Relaxed structures: P-3m1 ZrS2(0001) on Ia-3 AgSbF6(110)

11 cells of ZrS2(0001) on 2 of AgSbF6(110), with [5-4-10] along [001]; the film is strained by +3.7% and −2.7% in the plane and +0.0% along its normal. The learned potential PET-MAD placed the film on the substrate, for up to three pairs of terminations. DFT then relaxed up to 6 Å on each side of the interface, with the rest of the substrate held and the rest of the film rigid, and the same atoms of each slab alone.

The interface (24 Ag, 144 F, 88 S, 24 Sb and 44 Zr atoms), relaxed in r2SCAN+rVV10:
324
Lattice="5.5353 7.8281 0 -11.0706 7.8281 0 0 0 57.6" pbc="T T F"
F -8.235 5.85 7.129
F 0.068 5.85 7.129
F -2.769 2.807 7.503
F -5.537 10.635 7.503
F -6.1 7.981 7.909
F 2.203 7.981 7.909
F -2.181 5.532 8.606
F -4.948 13.36 8.606
F -0.118 3.686 8.737
F -2.886 11.514 8.737
F -1.092 1.082 8.817
F -3.859 8.91 8.817
Sb -0.299 5.569 8.938
Sb -3.066 13.397 8.938
Sb -5.694 9.495 8.974
Sb 2.609 9.495 8.974
Ag -4.464 6.223 9.166
Ag 3.839 6.223 9.166
F -8.717 7.453 9.246
F -0.414 7.453 9.246
F -7.523 9.976 9.204
F 0.78 9.976 9.204
F -6.737 5.628 9.384
F 1.566 5.628 9.384
Ag 1.137 1.671 9.484
Ag -1.631 9.499 9.484
F -2.42 3.04 10.189
F -5.188 10.868 10.189
F -5.807 8.304 10.487
F 2.496 8.304 10.487
F -0.65 5.326 10.804
F -2.899 7.194 10.753
F -3.418 13.154 10.804
F -5.667 15.022 10.753
F 1.642 3.366 11.097
F -1.126 11.194 11.097
F -4.444 4.896 11.313
F -7.212 12.724 11.313
F -0.569 1.706 11.916
F -3.337 9.534 11.916
F -9.278 8.326 12.153
F -0.975 8.326 12.153
F -7.175 10.257 12.265
F 1.128 10.257 12.265
Ag -1.694 3.871 12.398
Ag -4.461 11.7 12.398
Sb -5.553 3.933 12.528
Sb 2.75 3.933 12.528
Sb -2.773 7.825 12.54
Sb 5.53 7.825 12.54
Ag -6.902 7.89 12.617
Ag 1.401 7.89 12.617
F -6.66 5.456 12.764
F 1.643 5.456 12.764
F -4.574 7.327 12.889
F 3.729 7.327 12.889
F -2.227 6.107 13.135
F -4.995 13.935 13.135
F 1.643 2.943 13.719
F -1.125 10.771 13.719
F -4.411 4.458 13.966
F -7.178 12.286 13.966
F -2.227 2.294 14.128
F -4.995 10.122 14.128
F 0.138 0.622 14.323
F -2.63 8.45 14.323
F -8.165 7.113 14.486
F 0.138 7.113 14.486
F -0.54 4.487 14.732
F -3.308 12.315 14.732
F -7.338 9.721 15.316
F 0.965 9.721 15.316
F -5.397 7.922 15.563
F 2.906 7.922 15.563
F -6.5 5.316 15.674
F 1.803 5.316 15.674
Sb -2.768 1.957 15.92
Ag 1.384 1.957 15.92
Sb -8.303 5.871 15.92
Ag -4.152 5.871 15.92
Sb 0 5.871 15.92
Ag 4.152 5.871 15.92
Sb -5.535 9.785 15.92
Ag -1.384 9.785 15.92
F -1.803 6.427 16.167
F -4.57 14.255 16.167
F -2.906 3.82 16.278
F -5.673 11.649 16.278
F -0.965 2.021 16.525
F -3.733 9.85 16.525
F -7.763 7.255 17.109
F 0.54 7.255 17.109
F -0.138 4.629 17.355
F -2.905 12.457 17.355
F -8.441 11.12 17.517
F -0.138 11.12 17.517
F -6.076 9.448 17.713
F 2.227 9.448 17.713
F -3.892 7.284 17.875
F 4.411 7.284 17.875
F -9.946 8.799 18.122
F -1.643 8.799 18.122
F -6.076 5.635 18.706
F 2.227 5.635 18.706
F -3.733 4.405 18.952
F -6.5 12.233 18.952
F -1.643 6.314 19.064
F -4.411 14.142 19.064
Sb 0 0 19.31
Sb -5.535 3.914 19.31
Ag -1.384 3.914 19.31
Sb 2.768 3.914 19.31
Ag -6.919 7.828 19.31
Sb -2.768 7.828 19.31
Ag 1.384 7.828 19.31
Ag -4.152 11.742 19.31
F -1.125 1.514 19.556
F -3.892 9.343 19.556
F 0.965 3.423 19.668
F -1.803 11.251 19.668
F -7.763 10.021 19.914
F 0.54 10.021 19.914
F -3.892 6.858 20.498
F 4.411 6.858 20.498
F -9.946 8.372 20.745
F -1.643 8.372 20.745
F -7.763 6.208 20.907
F 0.54 6.208 20.907
F -5.397 4.536 21.103
F 2.906 4.536 21.103
F -2.63 3.199 21.265
F -5.397 11.027 21.265
F -6.075 8.401 21.511
F 2.227 8.401 21.511
F -1.809 5.823 22.064
F -4.578 13.651 22.072
F 0.109 4.008 22.316
F -2.657 11.839 22.322
F -0.95 1.411 22.449
F -3.725 9.233 22.461
Ag -9.652 9.825 22.625
Ag -1.347 9.817 22.637
Sb -2.748 1.948 22.698
Sb -0.02 5.863 22.683
Sb -5.522 9.78 22.701
Sb -2.786 13.695 22.683
Ag -4.131 5.701 22.75
Ag -6.875 13.366 22.812
F -7.321 10.351 22.94
F 0.993 10.352 22.949
F -8.45 7.721 23.085
F -0.139 7.717 23.081
F -6.53 5.914 23.312
F 1.769 5.896 23.319
F -2.197 3.292 23.923
F -4.995 11.145 23.908
F -5.702 8.538 24.118
F 2.615 8.528 24.109
F -2.999 7.082 24.332
F -5.826 14.934 24.271
F -0.579 5.517 24.463
F -3.329 13.349 24.466
F -1.258 11.048 24.712
F 1.359 3.1 24.786
F -4.583 4.675 24.92
F -7.505 12.368 24.976
F -3.465 9.35 25.594
Ag 1.161 7.49 25.73
F -0.788 1.4 25.816
Ag -7.137 7.521 25.759
F -1.107 8.118 25.851
F -9.499 7.947 25.963
F -7.507 9.912 26.016
F 0.942 10.009 25.95
Sb -5.785 15.25 26.148
Sb 2.487 3.636 26.247
Ag -1.034 3.774 26.162
Sb -2.919 7.603 26.161
Ag -3.653 11.62 26.174
Sb -0.124 11.566 26.171
F 3.453 6.936 26.275
F 1.319 5.156 26.426
F -6.835 5.251 26.377
F -4.738 7.117 26.389
F -5.217 13.449 26.437
F -2.299 5.867 26.648
F -1.351 10.675 27.3
F 1.272 2.739 27.382
F -4.547 4.331 27.547
F -7.498 12.04 27.651
F -2.837 8.226 27.913
F 5.321 7.734 27.979
S -6.986 9.765 30.149
S -3.449 10.491 30.139
S 0.591 1.276 30.246
S -1.923 4.064 30.15
S 1.566 4.794 30.184
S -7.979 6.221 30.157
S -4.472 6.904 30.152
S -0.911 7.63 30.165
S 2.598 8.346 30.165
S 0.068 11.186 30.194
S -5.964 13.338 30.175
Zr -3.462 2.626 31.597
Zr -5.982 5.466 31.608
Zr -2.458 6.183 31.564
Zr 1.074 6.896 31.617
Zr 4.597 7.616 31.612
Zr -8.492 8.325 31.627
Zr -4.973 9.025 31.562
Zr -1.45 9.734 31.596
Zr -7.482 11.882 31.586
Zr -3.968 12.588 31.591
Zr 0.068 3.35 31.66
S -3.964 4.741 33.023
S -0.47 5.47 33.047
S 3.079 6.159 33.039
S -6.476 7.585 33.032
S -2.978 8.287 33.009
S 0.551 9.01 33.035
S -5.48 11.127 33.013
S -1.972 11.846 33.031
S -4.47 14.689 33.041
S -1.475 1.893 33.054
S -8.979 10.446 33.06
S 0.528 1.131 36.013
S -1.988 3.977 36.013
S 1.534 4.689 36.013
S -8.027 6.112 36.013
S -4.504 6.824 36.013
S -0.982 7.535 36.013
S 2.541 8.247 36.013
S -7.02 9.67 36.013
S -3.498 10.382 36.013
S 0.025 11.094 36.013
S -6.014 13.229 36.013
Zr -3.507 2.529 37.447
Zr 0.015 3.241 37.447
Zr -6.023 5.375 37.447
Zr -2.501 6.087 37.447
Zr 1.022 6.799 37.447
Zr 4.544 7.511 37.447
Zr -8.539 8.222 37.447
Zr -5.017 8.934 37.447
Zr -1.494 9.645 37.447
Zr -7.533 11.78 37.447
Zr -4.01 12.492 37.447
S -1.504 1.792 38.88
S -4.02 4.639 38.88
S -0.497 5.35 38.88
S 3.025 6.062 38.88
S -6.536 7.485 38.88
S -3.013 8.197 38.88
S 0.509 8.908 38.88
S -9.052 10.332 38.88
S -5.529 11.043 38.88
S -2.007 11.755 38.88
S -4.523 14.602 38.88
S 0.528 1.131 41.869
S -1.988 3.977 41.869
S 1.534 4.689 41.869
S -8.027 6.112 41.869
S -4.504 6.824 41.869
S -0.982 7.535 41.869
S 2.541 8.247 41.869
S -7.02 9.67 41.869
S -3.498 10.382 41.869
S 0.025 11.094 41.869
S -6.014 13.229 41.869
Zr -3.507 2.529 43.303
Zr 0.015 3.241 43.303
Zr -6.023 5.375 43.303
Zr -2.501 6.087 43.303
Zr 1.022 6.799 43.303
Zr 4.544 7.511 43.303
Zr -8.539 8.222 43.303
Zr -5.017 8.934 43.303
Zr -1.494 9.645 43.303
Zr -7.533 11.78 43.303
Zr -4.01 12.492 43.303
S -1.504 1.792 44.737
S -4.02 4.639 44.737
S -0.497 5.35 44.737
S 3.025 6.062 44.737
S -6.536 7.485 44.737
S -3.013 8.197 44.737
S 0.509 8.908 44.737
S -9.052 10.332 44.737
S -5.529 11.043 44.737
S -2.007 11.755 44.737
S -4.523 14.602 44.737
S 0.499 1.051 47.658
S -2.017 3.898 47.658
S 1.506 4.61 47.658
S -8.055 6.033 47.658
S -4.533 6.745 47.658
S -1.01 7.456 47.658
S 2.512 8.168 47.658
S -7.049 9.591 47.658
S -3.527 10.303 47.658
S -0.004 11.014 47.658
S -6.043 13.149 47.658
Zr -0.02 3.153 49.084
Zr -6.058 5.288 49.084
Zr -2.536 6 49.084
Zr 0.987 6.711 49.084
Zr 4.509 7.423 49.084
Zr -8.574 8.135 49.084
Zr -5.052 8.846 49.084
Zr -1.529 9.558 49.084
Zr 1.993 10.27 49.084
Zr -7.568 11.693 49.084
Zr -4.045 12.404 49.084
S -1.536 1.704 50.515
S -4.052 4.551 50.515
S -0.53 5.263 50.515
S 2.993 5.974 50.515
S -6.568 7.398 50.515
S -3.046 8.109 50.515
S 0.477 8.821 50.515
S -9.084 10.244 50.515
S -5.562 10.956 50.515
S -2.039 11.667 50.515
S -4.555 14.514 50.515

The strained slab of P-3m1 ZrS2(0001) alone (88 S and 44 Zr atoms), relaxed in r2SCAN+rVV10:
132
Lattice="5.5353 7.8281 0 -11.0706 7.8281 0 0 0 33.6" pbc="T T F"
S 0.552 1.231 6.655
S -1.964 4.077 6.655
S 1.559 4.789 6.655
S -8.002 6.212 6.655
S -4.48 6.924 6.655
S -0.958 7.636 6.655
S 2.565 8.347 6.655
S -6.996 9.771 6.655
S -3.474 10.482 6.655
S 0.049 11.194 6.655
S -5.99 13.329 6.655
Zr -3.485 2.622 8.087
Zr 0.038 3.333 8.087
Zr -6.001 5.468 8.087
Zr -2.478 6.18 8.087
Zr 1.044 6.892 8.087
Zr 4.567 7.603 8.087
Zr -8.517 8.315 8.087
Zr -4.994 9.027 8.087
Zr -1.472 9.738 8.087
Zr -7.51 11.873 8.087
Zr -3.988 12.585 8.087
S -1.482 1.889 9.516
S -3.998 4.736 9.516
S -0.475 5.447 9.516
S 3.047 6.159 9.516
S -6.514 7.582 9.516
S -2.991 8.294 9.516
S 0.531 9.005 9.516
S -9.03 10.429 9.516
S -5.507 11.14 9.516
S -1.985 11.852 9.516
S -4.501 14.699 9.516
S 0.508 1.149 12.443
S -2.008 3.995 12.443
S 1.514 4.707 12.443
S -8.047 6.13 12.443
S -4.524 6.842 12.443
S -1.002 7.554 12.443
S 2.521 8.265 12.443
S -7.04 9.688 12.443
S -3.518 10.4 12.443
S 0.005 11.112 12.443
S -6.034 13.247 12.443
Zr -3.527 2.547 13.877
Zr -0.005 3.259 13.877
Zr -6.043 5.394 13.877
Zr -2.521 6.105 13.877
Zr 1.002 6.817 13.877
Zr 4.524 7.529 13.877
Zr -8.559 8.24 13.877
Zr -5.037 8.952 13.877
Zr -1.514 9.664 13.877
Zr -7.553 11.799 13.877
Zr -4.03 12.51 13.877
S -1.524 1.81 15.31
S -4.04 4.657 15.31
S -0.517 5.368 15.31
S 3.005 6.08 15.31
S -6.556 7.503 15.31
S -3.033 8.215 15.31
S 0.489 8.927 15.31
S -9.072 10.35 15.31
S -5.549 11.062 15.31
S -2.027 11.773 15.31
S -4.543 14.62 15.31
S 0.508 1.149 18.299
S -2.008 3.995 18.299
S 1.514 4.707 18.299
S -8.047 6.13 18.299
S -4.524 6.842 18.299
S -1.002 7.554 18.299
S 2.521 8.265 18.299
S -7.04 9.688 18.299
S -3.518 10.4 18.299
S 0.005 11.112 18.299
S -6.034 13.247 18.299
Zr -3.527 2.547 19.733
Zr -0.005 3.259 19.733
Zr -6.043 5.394 19.733
Zr -2.521 6.105 19.733
Zr 1.002 6.817 19.733
Zr 4.524 7.529 19.733
Zr -8.559 8.24 19.733
Zr -5.037 8.952 19.733
Zr -1.514 9.664 19.733
Zr -7.553 11.799 19.733
Zr -4.03 12.51 19.733
S -1.524 1.81 21.167
S -4.04 4.657 21.167
S -0.517 5.368 21.167
S 3.005 6.08 21.167
S -6.556 7.503 21.167
S -3.033 8.215 21.167
S 0.489 8.927 21.167
S -9.072 10.35 21.167
S -5.549 11.062 21.167
S -2.027 11.773 21.167
S -4.543 14.62 21.167
S 0.479 1.069 24.088
S -2.037 3.916 24.088
S 1.485 4.628 24.088
S -8.076 6.051 24.088
S -4.553 6.763 24.088
S -1.031 7.474 24.088
S 2.492 8.186 24.088
S -7.069 9.609 24.088
S -3.547 10.321 24.088
S -0.024 11.033 24.088
S -6.063 13.168 24.088
Zr -0.04 3.171 25.514
Zr -6.078 5.306 25.514
Zr -2.556 6.018 25.514
Zr 0.967 6.73 25.514
Zr 4.489 7.441 25.514
Zr -8.594 8.153 25.514
Zr -5.072 8.864 25.514
Zr -1.549 9.576 25.514
Zr 1.973 10.288 25.514
Zr -7.588 11.711 25.514
Zr -4.065 12.423 25.514
S -1.556 1.722 26.945
S -4.072 4.569 26.945
S -0.55 5.281 26.945
S 2.973 5.992 26.945
S -6.588 7.416 26.945
S -3.066 8.127 26.945
S 0.457 8.839 26.945
S -9.104 10.262 26.945
S -5.582 10.974 26.945
S -2.06 11.686 26.945
S -4.576 14.532 26.945
